Relaxed structures: amorphous Sb40S47Se13

A learned potential made each cell by melting and quenching, and DFT then relaxed it at 0 K.

A cell of the glass, with its volume free (47 S, 40 Sb and 13 Se atoms), relaxed in r2SCAN+rVV10:
100
Lattice="14.1478 0 0 0 14.1478 0 0 0 14.1478" pbc="T T T"
Sb 10.896 8.935 0.239
S 2.619 10.781 0.374
S 11.007 11.465 0.431
S 8.497 9.348 0.494
Sb 6.65 1.153 0.638
S 0.085 12.734 0.712
S 13.511 6.401 0.767
Sb 0.818 9.11 0.788
S 9.997 5.645 1.073
Se 4.297 13.938 1.122
Sb 7.223 7.415 1.456
S 1.314 1.837 1.764
S 12.172 3.25 1.786
Se 6.532 4.163 1.913
S 5.317 8.949 1.87
Sb 9.236 3.413 1.958
Sb 7.351 12.095 2.458
Sb 12.093 5.629 2.581
S 11.438 8.648 2.645
Sb 12.861 12.073 2.643
S 11.807 0.206 2.734
Sb 2.729 3.624 2.725
S 7.808 0.334 2.767
S 1.048 8.987 3.253
Sb 13.715 2.207 3.462
Sb 2.753 10.728 3.531
S 9.492 11.608 3.724
Sb 9.275 9.152 3.777
Se 1.124 12.89 3.807
Se 0.747 4.703 4.018
Se 4.115 2.064 4.335
S 4.676 6.437 4.296
S 5.789 11.704 4.317
Se 8.625 5.841 4.635
Sb 10.554 0.489 4.946
Sb 6.354 4.422 4.945
S 11.26 2.861 5.292
Sb 6.176 13.823 5.53
Se 10.528 8.608 5.954
S 2.686 10.402 6.009
S 7.72 2.402 6.093
S 13.374 10.412 6.345
S 12.441 13.818 6.305
Sb 1.022 12.156 6.429
Sb 4.783 7.228 6.538
S 6.838 8.71 6.518
Sb 1.263 7.27 6.786
S 1.238 1.462 6.851
Sb 14.045 3.877 6.914
Sb 8.638 7.049 6.926
Sb 3.604 1.889 6.966
Sb 11.341 11.686 6.988
S 7.865 12.773 6.969
Sb 9.595 3.493 7.081
Se 13.029 6.429 7.135
S 4.216 13.626 7.102
S 6.129 5.312 7.345
S 2.214 4.934 7.399
Se 10.277 1.5 8.607
S 4.781 10.287 8.695
S 8.762 9.872 8.899
S 1.827 7.908 9.124
Sb 6.772 12.89 9.171
S 6.491 1.213 9.311
S 13.457 3.513 9.307
S 1.472 11.629 9.384
Se 12.013 12.001 9.506
Sb 0.232 1.24 9.631
Sb 6.614 8.843 9.585
Sb 13.697 10.034 9.562
Sb 5.319 3.872 10.012
Sb 1.898 5.541 9.977
S 2.528 2.049 10.142
S 7.819 4.318 10.177
S 9.038 13.047 10.234
Sb 11.39 5.81 10.294
Sb 8.542 1.75 10.527
S 4.304 6.069 10.538
Sb 3.343 10.63 10.674
Sb 9.218 10.741 11.155
S 3.994 12.906 11.403
S 13.452 6.398 11.554
S 9.726 7.093 11.643
S 10.877 3.818 11.661
S 6.896 10.173 11.701
S 13.902 1.299 12.134
Se 13.62 9.966 12.196
Se 5.309 2.89 12.491
Sb 2.124 1.81 12.614
Sb 8.864 4.941 12.588
S 1.833 4.269 13.007
Sb 12.71 12.294 12.954
Sb 13.496 4.524 13.229
S 7.295 13.536 13.17
S 6.389 6.735 13.301
Sb 5.189 12.309 13.524
Sb 4.283 9.083 13.779
S 9.161 2.235 14.046
Sb 4.894 4.91 14.129
Se 2.432 7.269 14.061

A cell of the glass, with its volume free (47 S, 40 Sb and 13 Se atoms), relaxed in r2SCAN+rVV10:
100
Lattice="14.1225 0 0 0 14.1225 0 0 0 14.1225" pbc="T T T"
Sb 8.574 5.793 0.247
Se 13.486 10.128 0.294
Sb 1.548 4.369 0.762
Sb 12.447 0.835 0.906
Se 6.29 4.799 0.996
Sb 11.778 8.298 1.146
Se 3.699 9.98 1.077
S 9.317 10.467 1.113
Sb 1.657 8.212 1.282
Se 10.111 1.968 1.399
S 1.367 13.036 1.375
Se 3.087 6.015 1.984
S 13.401 6.594 2.133
S 6.18 11.836 2.076
S 11.746 12.987 2.124
S 9.178 7.082 2.331
Sb 7.289 9.568 2.298
Sb 8.126 13.332 2.319
S 6.761 1.326 2.514
Sb 13.765 11.587 2.525
Sb 11.11 3.964 2.777
Sb 4.503 0.578 2.899
Se 11.648 9.399 3.472
S 1.506 9.047 3.583
S 3.924 2.85 3.801
S 9.024 3.995 4.113
S 6.151 5.948 4.051
S 12.41 2.41 4.153
S 4.98 9.51 4.244
Sb 13.574 7.786 4.33
Sb 3.003 11.836 4.302
S 8.52 9.957 4.41
Sb 1.492 2.584 4.596
S 1.009 13.376 4.738
Sb 8.815 6.386 4.789
S 1.284 4.962 5.15
S 4.725 13.518 5.098
Sb 6.129 3.756 5.306
Se 8.929 0.811 5.453
S 11.469 6.105 5.506
Sb 10.633 12.918 5.52
Sb 4.619 7.365 5.574
Sb 6.628 10.388 5.921
Se 12.98 10.817 6.087
Sb 10.928 2.287 6.179
S 2.622 10.869 6.512
S 12.157 0.228 6.834
S 4.42 4.709 6.8
S 6.573 8.068 6.949
S 1.708 2.029 6.987
Sb 0.761 12.415 7.007
S 7.843 4.599 7.163
Se 0.586 7.55 7.41
Se 9.369 11.683 7.489
Sb 1.48 4.482 7.61
Sb 4.724 1.208 7.668
Sb 12.311 6.428 7.78
S 13.163 4.127 8.024
S 6.748 13.883 8.091
Sb 11.462 10.302 8.187
S 3.609 7.708 8.599
Sb 6.019 5.102 8.781
S 5.262 10.743 8.812
Sb 8.134 2.188 9.334
S 3.522 13.844 9.279
S 12.264 12.228 9.479
S 5.329 2.814 9.595
Se 10.811 2.428 9.695
S 1.428 10.532 9.683
S 9.227 7.975 9.813
Sb 1.527 8.09 9.848
Sb 10.006 5.56 9.864
Sb 5.52 8.564 9.949
Sb 5.72 12.778 10.046
S 1.574 3.138 10.421
Sb 13.781 1.463 10.801
S 7.941 4.424 10.776
S 12.696 8.825 10.972
Sb 13.994 4.948 11.235
Sb 13.601 11.097 11.183
S 8.047 0.852 11.355
S 9.728 11.111 11.6
S 4.556 5.627 11.804
S 11.235 5.845 11.904
Sb 10.318 8.671 11.902
S 4.166 9.149 11.915
Sb 3.263 1.015 11.959
Sb 10.083 2.097 12.168
S 1.071 0.067 12.283
S 13.082 3.077 12.541
Se 11.677 0.015 12.607
Sb 5.507 3.668 12.904
S 1.14 5.98 13.09
Se 7.516 7.82 13.125
Sb 7.978 11.32 13.326
S 4.246 13.223 13.255
Sb 4.895 7.406 13.547
Sb 2.353 11.662 13.686
S 8.408 13.643 14.023
S 3.405 2.8 14.094

A cell of the glass, with its volume free (47 S, 40 Sb and 13 Se atoms), relaxed in r2SCAN+rVV10:
100
Lattice="14.3101 0 0 0 14.3101 0 0 0 14.3101" pbc="T T T"
Sb 13.248 2.546 0.212
S 11.073 3.601 0.25
Sb 7.762 3.844 0.413
S 2.422 9.992 0.491
Se 13.059 11.011 0.707
Sb 8.761 7.23 1.062
S 11.208 7.218 1.182
S 5.445 4.672 1.328
S 9.697 13.087 1.503
S 1.006 13.469 1.846
Se 14.182 5.405 1.871
Sb 12.791 13.291 2.024
Sb 6.925 14.28 2.026
Sb 4.592 8.385 2.105
Sb 11.568 5.083 2.335
S 4.637 1.184 2.41
S 8.537 5.122 2.399
S 5.457 10.697 2.379
Sb 1.317 1.486 2.564
S 13.21 1.914 2.734
S 8.061 1.909 2.847
S 9.208 10.031 3.389
Sb 5.533 3.186 3.553
S 6.4 7.642 3.657
S 3.143 4.181 3.787
S 6.959 13.091 4.246
Sb 0.188 6.174 4.31
Sb 6.882 9.986 4.307
Se 12.57 10.831 4.294
S 12.078 6.795 4.618
Se 1.852 11.332 4.712
Sb 9.304 13.619 4.928
S 1.631 0.978 5.068
Sb 3.95 14.037 5.147
S 10.678 3.274 5.265
Sb 10.488 9.855 5.5
S 14.042 4.123 5.625
S 3.013 7.808 5.859
S 4.91 1.872 6.001
Sb 2.711 3.156 5.961
Sb 8.493 3.763 6.219
S 8.961 6.165 6.28
Sb 3.643 10.22 6.274
Sb 14.192 10.808 6.374
Sb 11.875 5.142 6.472
S 9.538 11.85 6.636
S 8.315 0.679 6.706
Se 13.936 13.351 7.094
S 13.981 7.652 7.363
S 4.121 13.016 7.413
Sb 6.742 6.698 7.485
S 7.804 8.922 7.692
Sb 10.324 1.123 8.061
Sb 2.104 7.676 8.121
S 2.293 10.189 8.318
S 2.043 1.505 8.398
Se 9.455 3.461 8.716
Sb 2.122 13.437 9.03
Se 10.667 7.61 9.088
S 4.805 7.991 9.108
S 3.783 4.828 9.227
S 6.275 1.463 9.299
Sb 12.489 12.991 9.253
Sb 6.295 9.891 9.395
S 13.158 4.975 9.566
S 7.401 5.679 9.643
Sb 13.154 7.48 9.656
Se 13.101 10.572 9.859
S 9.445 0.076 10.102
Sb 14.062 2.11 10.074
Sb 3.75 2.47 10.277
Sb 10.512 9.896 10.361
Sb 5.921 13.486 10.432
Sb 5.268 6.039 10.839
S 14.148 14.03 10.792
Sb 7.991 1.872 11.019
S 3.602 14.033 11.121
S 7.621 8.955 11.281
S 1.989 8.078 11.381
Sb 11.75 4.843 11.646
S 12.171 2.397 11.749
Sb 1.363 5.61 11.709
S 1.434 11.505 11.929
Se 1.484 2.542 11.968
S 4.951 11.071 12.062
Se 5.486 3.481 12.302
Se 10.283 12.27 12.354
S 6.935 0.072 12.483
S 11.09 8.849 12.482
S 13.568 5.802 13.021
Sb 0.74 9.401 13.035
Se 8.427 5.813 13.175
Sb 6.802 10.098 13.352
Sb 3.126 12.015 13.594
Sb 10.046 0.075 13.835
S 2.776 5.809 13.753
Se 5.595 7.923 14.04
S 12.589 0.111 14.053
Sb 3.693 3.599 14.198
Sb 10.597 10.581 14.301

A cell of the glass, with its volume free (47 S, 40 Sb and 13 Se atoms), relaxed in r2SCAN+rVV10:
100
Lattice="14.1721 0 0 0 14.1721 0 0 0 14.1721" pbc="T T T"
S 6.497 9.454 0.263
S 11.937 1.973 0.545
Se 0.898 10.767 0.514
Sb 5.471 12.407 0.49
Sb 12.82 4.278 0.651
S 0.64 7.104 0.672
Se 4.057 0.453 0.81
S 0.91 3.33 0.889
S 11.819 8.938 0.852
Sb 8.37 1.932 1.106
Sb 2.972 9.288 1.153
S 8.83 7.302 1.465
S 6.428 3.34 1.639
Se 9.275 11.507 1.715
S 0.314 14.004 1.761
Sb 11.874 11.272 2.001
S 5.148 6.787 2.137
S 4.053 11.241 2.214
Sb 2.096 4.871 2.384
S 7.437 0.055 2.496
Sb 6.915 8.472 2.53
Sb 13.038 1.514 2.8
Sb 5.376 1.344 2.86
Sb 9.162 5.268 2.892
Sb 0.015 7.89 2.975
S 2.364 8.519 3.427
Sb 1.896 13.734 3.61
Se 11.312 13.909 3.587
S 0.234 5.541 3.781
S 2.566 2.958 3.936
Sb 5.332 5.069 3.937
S 11.049 6.295 4.009
S 11.812 10.111 4.21
S 0.733 11.567 4.157
Se 10.554 2.889 4.603
Se 7.54 6.054 4.851
Sb 6.464 11.019 5.054
S 4.621 13.038 5.076
Sb 9.932 11.298 5.234
S 0.493 0.701 5.357
S 8.528 9.346 5.537
S 7.109 1.685 5.789
S 3.928 5.9 5.839
Sb 13.121 13.014 5.783
Se 4.931 9.082 5.927
Sb 2.239 4.126 6.091
Sb 10.623 5.048 6.145
Sb 1.972 10.609 6.144
Sb 9.849 0.972 6.229
S 0.649 8.5 6.371
S 12.974 4.734 6.747
S 11.408 7.999 7.01
Sb 5.652 13.967 7.04
S 7.33 12.129 7.089
Se 3.649 2.155 7.196
S 12.183 0.655 7.577
Sb 7.178 3.332 7.6
S 10.798 11.314 7.605
S 0.503 11.944 7.688
Sb 6.475 8.206 7.853
Se 9.634 2.698 8.197
Sb 13.246 9.033 8.239
Sb 9.718 9.204 8.346
S 3.795 12.363 8.974
Sb 12.668 4.655 9.178
Sb 2.061 6.665 9.223
S 5.026 6.69 9.195
Sb 1.695 13.714 9.278
S 1.114 3.708 9.421
S 6.446 1.869 9.484
S 6.144 9.985 9.531
Sb 4.163 2.973 9.643
Se 10.078 5.702 9.579
S 13.687 6.974 9.705
S 2.468 9.09 9.673
Sb 11.939 13.418 9.704
S 9.791 0.13 10.519
S 11.004 9.358 10.499
Sb 4.608 8.556 10.821
S 13.27 1.02 10.852
Sb 5.094 13.211 10.915
Se 0.969 12.032 11.085
Se 3.334 1.038 11.269
Sb 8.228 3.105 11.611
S 2.438 6.199 11.633
Sb 10.452 7.202 11.618
Sb 1.317 3.981 11.824
S 6.186 4.398 11.775
S 8.017 7.639 11.753
Se 13.047 4.845 12.302
S 8.253 11.71 12.257
S 4.091 11.78 12.64
S 12.035 12.104 12.658
Sb 13.957 13.7 12.691
Sb 9.855 13.482 12.868
S 7.472 1.168 13.065
Sb 7.191 5.995 13.462
Sb 13.699 8.905 13.494
S 9.194 4.534 13.554
Sb 8.897 9.9 13.808

A cell of the glass, with its volume free (47 S, 40 Sb and 13 Se atoms), relaxed in r2SCAN+rVV10:
100
Lattice="14.1695 0 0 0 14.1695 0 0 0 14.1695" pbc="T T T"
S 10.628 6.386 0.076
S 1.458 13.911 0.158
Sb 0.13 8.82 0.301
Se 3.531 11.041 0.43
S 9.621 0.874 0.617
Sb 12.41 11.972 0.816
Se 5.917 0.201 0.882
S 7.26 11.184 0.865
Sb 10.989 2.873 1.104
Sb 1.025 1.926 1.217
S 5.547 7.945 1.171
Sb 8.987 9.411 1.253
S 7.912 3.931 1.427
S 12.832 1.233 1.708
Sb 7.752 1.549 2.135
Sb 12.435 5.666 2.053
Sb 5.348 10.216 2.123
Sb 2.095 12.525 2.069
S 0.109 10.972 2.18
Se 10.453 11.227 2.401
S 2.403 5.684 2.48
S 13.434 7.908 2.451
S 4.686 2.773 2.793
S 10.353 6.197 3.189
Sb 2.143 7.925 3.376
S 1.437 1.194 3.526
Sb 4.701 5.201 3.537
S 8.062 8.976 3.532
S 4.698 13.496 3.947
S 10.359 2.567 3.978
Sb 12.619 1.568 4.525
Se 13.366 4.701 4.454
S 11.35 13.565 4.497
Sb 3.658 1.529 4.603
S 4.399 7.976 4.65
Sb 7.745 11.969 4.719
Sb 10.376 9.111 4.828
S 7.418 4.959 5.121
Sb 10.849 4.744 5.172
S 3.698 4.617 5.74
Se 0.999 7.395 5.684
S 12.823 10.335 5.719
Sb 3.907 12.049 5.82
Sb 7.41 7.281 5.927
S 5.977 10.752 6.016
S 7.515 13.985 6.129
S 9.449 10.992 6.185
S 0.327 13.693 6.205
Sb 12.265 12.589 6.535
Sb 3.485 6.932 6.691
S 9.751 7.502 6.695
Se 12.162 2.633 7.116
Sb 0.792 9.855 7.163
S 1.664 2.367 7.396
Sb 6.532 4.032 7.447
Sb 0.077 4.219 7.609
S 4.255 13.522 7.752
Sb 9.409 1.355 8.052
S 8.963 3.852 8.101
S 6.384 6.403 8.061
Sb 6.702 12.899 8.207
Sb 14.132 0.809 8.398
Se 13.697 8.253 8.748
S 3.027 9.394 8.764
S 0.132 11.878 8.975
S 7.301 0.88 9.333
S 9.876 12.197 9.28
Se 2.63 5.696 9.525
S 7.112 9.433 9.87
S 10.889 1.31 9.982
Sb 3.605 1.971 10.137
Se 13.734 3.441 10.078
Sb 9.495 9.847 10.109
Sb 2.335 12.056 10.182
S 5.902 3.961 10.29
Se 11.164 6.18 10.337
Sb 1.693 8.127 10.372
S 1.617 0.329 10.459
Sb 8.604 5.177 10.475
Sb 5.225 6.291 11.042
Sb 12.961 10.999 11.008
Sb 1.795 3.962 11.326
Sb 9.873 13.651 11.285
Se 5.59 12.46 11.42
S 4.102 8.865 11.939
Se 12.39 13.324 12.039
S 9.091 3.39 12.065
S 1.005 10.975 12.095
Sb 6.681 10.187 12.26
S 9.199 10.722 12.401
Sb 6.39 0.545 12.536
S 4.15 1.518 12.495
Sb 12.031 5.565 12.593
S 7.373 6.336 12.637
S 14.139 6.72 12.897
Se 12.555 3.112 13.023
S 4.055 5.435 13.089
Sb 6.991 3.943 13.272
S 12.208 9.838 13.647
Sb 3.492 7.7 13.973

A cell of the glass, with its volume free (47 S, 40 Sb and 13 Se atoms), relaxed in r2SCAN+rVV10:
100
Lattice="14.14 0 0 0 14.14 0 0 0 14.14" pbc="T T T"
S 3.077 0.204 0.008
Sb 4.552 12.397 0.126
Sb 8.601 4.571 0.326
Sb 8.178 11.953 0.425
Se 5.791 6.167 0.474
Se 12.991 11.007 0.49
S 10.589 8.093 1.071
S 7.073 2.902 1.207
Sb 0.863 9.396 1.325
Se 6.475 13.626 1.537
S 14.034 1.908 1.807
S 10.634 3.815 1.756
Sb 0.988 4.131 1.982
Se 6.551 9.769 2.064
Sb 12.132 6.475 2.24
Sb 11.076 13.934 2.335
Se 9.942 11.57 2.365
S 2.775 6.799 2.728
S 2.955 3.033 3.027
S 2.836 11.643 3.02
Se 13.509 8.617 3.338
Sb 8.027 8.031 3.413
S 9.189 0.772 3.565
Sb 4.347 5.063 3.582
Sb 9.559 4.217 3.986
S 12.811 13.284 3.955
Se 13.903 4.696 4.226
S 10.642 6.458 4.244
Sb 3.876 13.642 4.231
Sb 4.206 10.055 4.286
Sb 8.345 12.915 4.75
Sb 1.133 6.869 4.825
S 6.488 6.921 5.033
Sb 11.893 11.401 5.211
S 8.72 9.537 5.261
Se 11.352 2.988 5.377
Se 1.653 0.1 5.475
S 4.695 2.284 5.674
S 4.995 11.95 5.689
S 3.279 5.441 5.783
S 2.268 9.479 5.885
Sb 2.32 3.03 5.96
S 7.32 0.448 6.369
S 10.177 12.687 6.442
S 12.955 7.522 6.468
Sb 7.21 8.44 6.878
S 8.136 3.774 6.999
S 13.768 11.306 6.953
S 12.657 0.833 7.4
Sb 9.89 1.951 7.361
Sb 1.87 12.436 7.422
Sb 11.853 5.403 7.547
S 14.044 4.27 7.748
Sb 3.562 8.629 7.819
S 9.004 7.035 7.924
Sb 5.159 2.32 8.111
Se 5.525 5.755 8.291
Sb 6.936 13.194 8.366
S 2.802 2.946 8.509
S 2.038 6.783 8.485
S 11.127 9.889 8.495
Sb 13.221 8.598 8.634
S 4.642 14.073 8.684
Sb 12.685 12.95 8.973
Sb 7.95 5.075 9.092
Sb 13.24 2.406 9.186
S 10.923 3.36 9.253
S 2.719 10.334 9.381
S 0.907 13.59 9.42
S 7.991 10.256 9.557
Se 8.234 0.726 9.958
Sb 3.496 5.424 9.978
Se 12.266 6.541 9.965
Sb 9.759 8.674 10.21
Sb 6.076 8.893 10.554
S 13.396 10.755 10.989
S 11.997 0.135 11.13
Sb 1.353 9.044 11.064
Sb 9.853 13.049 11.194
S 7.443 7.094 11.409
S 3.649 7.52 11.48
Sb 3.757 0.611 11.741
S 5.171 2.63 11.854
S 5.465 12.972 12.018
Sb 0.837 4.673 12.178
S 0.872 2.222 12.337
S 8.89 3.312 12.408
S 9.855 10.174 12.47
Sb 0.31 12.184 12.62
S 5.823 9.813 12.849
S 2.239 10.649 12.79
Sb 7.138 1.652 13.161
Sb 11.804 8.937 13.245
S 9.569 13.823 13.519
S 12.915 4.62 13.558
S 2.842 4.737 13.658
Sb 12.948 2.154 13.768
Se 0.343 7.481 13.883
Sb 3.404 7.112 14.016
Sb 7.303 8.208 13.967
